Relaxed structures: Fm-3m NiSi2(110) on P21/c Pt5Se4(001)

3 cells of NiSi2(110) on 2 of Pt5Se4(001), with [1-1-2] along [100]; the film is strained by +0.3% and −0.4% in the plane and +0.2% along its normal. The learned potential PET-MAD placed the film on the substrate, for up to three pairs of terminations. DFT then relaxed up to 6 Å on each side of the interface, with the rest of the substrate held and the rest of the film rigid, and the same atoms of each slab alone.

The interface (21 Ni, 30 Pt, 24 Se and 42 Si atoms), relaxed in r2SCAN+rVV10:
117
Lattice="0 6.6025 0 -9.2729 0 0 0 0 40.96" pbc="T T F"
Pt -8.51 4.37 6.554
Pt -3.874 4.37 6.554
Se -7.114 6.333 6.556
Se -2.478 6.333 6.556
Se -5.275 2.389 6.651
Se -0.639 2.389 6.651
Pt -8.5 1.091 8.201
Pt -3.863 1.091 8.201
Pt -5.467 5.492 8.236
Pt -0.831 5.492 8.236
Pt -6.908 3.248 8.273
Pt -2.272 3.248 8.273
Se -6.805 0.222 9.787
Se -2.169 0.222 9.787
Se -8.661 4.181 9.787
Se -4.024 4.181 9.787
Pt -5.389 2.177 10.112
Pt -0.752 2.177 10.112
Pt -7.71 5.485 11.798
Pt -3.074 5.485 11.798
Se -9.097 0.87 12.109
Se -4.46 0.87 12.109
Se -6.33 3.504 12.175
Se -1.693 3.504 12.175
Pt -7.732 2.211 13.716
Pt -3.096 2.211 13.716
Pt -4.636 4.396 13.693
Pt 0 4.396 13.693
Pt -6.177 6.58 13.671
Pt -1.541 6.58 13.671
Se -7.58 5.288 15.211
Se -2.943 5.288 15.211
Se -4.813 1.319 15.277
Se -0.176 1.319 15.277
Pt -6.199 3.307 15.588
Pt -1.563 3.307 15.588
Pt -8.521 0.007 17.284
Pt -3.877 0.006 17.254
Se -7.143 1.996 17.607
Se -2.505 1.996 17.583
Se -5.243 4.622 17.606
Se -0.602 4.601 17.605
Pt -5.395 1.103 19.145
Pt -6.926 5.497 19.13
Pt -2.295 5.503 19.1
Pt -0.797 1.108 19.154
Pt -8.498 3.355 19.205
Pt -3.861 3.351 19.171
Se -8.601 6.415 20.632
Se -3.92 6.435 20.633
Se -6.776 2.505 20.787
Se -2.196 2.479 20.799
Pt -5.307 4.494 21.099
Pt -0.786 4.462 21.108
Ni -2.99 1.247 22.937
Si -8.664 3.356 22.896
Si -3.949 3.483 22.899
Si -2.098 5.564 22.908
Si -6.658 5.662 22.917
Si -5.371 1.155 23.125
Si -0.626 1.255 23.129
Ni -6.32 3.272 23.132
Ni -8.999 5.728 23.129
Si -3.739 0.137 24.837
Si -2.271 2.306 24.859
Si -5.397 4.467 24.889
Ni -3.028 4.515 24.852
Si -0.657 4.556 24.888
Si -8.387 0.157 24.973
Si -6.912 2.262 24.988
Ni -6.054 0.079 25.073
Ni -9.241 2.349 25.079
Ni -3.018 1.216 26.829
Si -3.768 3.433 26.788
Si -2.271 5.601 26.789
Si -5.324 1.208 26.876
Si -0.711 1.218 26.875
Si -8.433 3.437 26.866
Ni -6.093 3.399 26.868
Ni -9.215 5.63 26.859
Si -6.87 5.594 26.863
Si -8.432 0.112 28.748
Ni -6.108 0.113 28.747
Si -3.784 0.112 28.748
Ni -9.199 2.314 28.747
Si -6.875 2.313 28.748
Si -2.25 2.313 28.748
Si -5.341 4.514 28.748
Ni -3.017 4.515 28.747
Si -0.693 4.514 28.748
Si -5.332 1.226 30.626
Ni -3.017 1.214 30.633
Si -0.702 1.199 30.627
Si -8.423 3.426 30.626
Ni -6.108 3.414 30.633
Si -3.793 3.399 30.627
Ni -9.199 5.615 30.633
Si -6.884 5.6 30.627
Si -2.241 5.627 30.626
Ni -6.109 0.113 32.425
Ni -9.2 2.314 32.425
Ni -3.018 4.515 32.425
Si -8.428 0.119 32.579
Si -3.789 0.105 32.578
Si -6.88 2.306 32.578
Si -2.246 2.32 32.579
Si -5.337 4.521 32.579
Si -0.698 4.507 32.578
Ni -3.019 1.212 34.366
Ni -6.11 3.413 34.366
Ni -9.201 5.614 34.366
Si -5.386 1.142 34.477
Si -0.649 1.278 34.474
Si -8.477 3.343 34.477
Si -3.74 3.479 34.474
Si -2.295 5.544 34.477
Si -6.831 5.68 34.474

The strained slab of Fm-3m NiSi2(110) alone (21 Ni and 42 Si atoms), relaxed in r2SCAN+rVV10:
63
Lattice="0 6.6025 0 -9.2729 0 0 0 0 25.6" pbc="T T F"
Si -5.396 1.157 7.071
Ni -3.015 1.219 7.15
Si -0.635 1.28 7.07
Si -8.487 3.358 7.071
Ni -6.106 3.42 7.15
Si -3.726 3.481 7.071
Si -2.304 5.559 7.07
Si -6.817 5.682 7.071
Ni -9.197 5.62 7.15
Si -8.434 0.12 8.945
Si -3.777 0.117 8.946
Si -6.868 2.317 8.946
Si -2.253 2.321 8.945
Si -5.344 4.522 8.945
Si -0.686 4.518 8.946
Ni -6.106 0.118 9.101
Ni -9.197 2.319 9.101
Ni -3.015 4.52 9.101
Si -5.336 1.222 10.912
Ni -3.014 1.219 10.901
Si -0.693 1.216 10.912
Si -8.427 3.423 10.912
Ni -6.106 3.42 10.901
Si -3.784 3.417 10.912
Ni -9.197 5.621 10.901
Si -6.875 5.617 10.912
Si -2.245 5.624 10.912
Si -8.43 0.119 12.803
Ni -6.106 0.12 12.803
Si -3.782 0.118 12.803
Ni -9.197 2.32 12.803
Si -6.873 2.319 12.803
Si -2.248 2.32 12.803
Si -5.339 4.521 12.803
Ni -3.015 4.521 12.803
Si -0.691 4.52 12.803
Si -5.33 1.232 14.682
Ni -3.015 1.22 14.689
Si -0.7 1.205 14.682
Si -8.421 3.433 14.682
Ni -6.106 3.421 14.689
Si -3.791 3.406 14.682
Ni -9.197 5.622 14.689
Si -6.882 5.607 14.682
Si -2.239 5.634 14.682
Ni -6.107 0.12 16.481
Ni -9.198 2.321 16.481
Ni -3.016 4.521 16.481
Si -8.426 0.125 16.635
Si -3.787 0.112 16.634
Si -6.878 2.313 16.634
Si -2.244 2.326 16.635
Si -5.335 4.527 16.635
Si -0.696 4.514 16.634
Ni -3.018 1.219 18.421
Ni -6.109 3.42 18.421
Ni -9.2 5.621 18.421
Si -5.384 1.148 18.533
Si -0.647 1.285 18.529
Si -8.475 3.349 18.533
Si -3.738 3.486 18.529
Si -2.293 5.55 18.533
Si -6.829 5.687 18.529
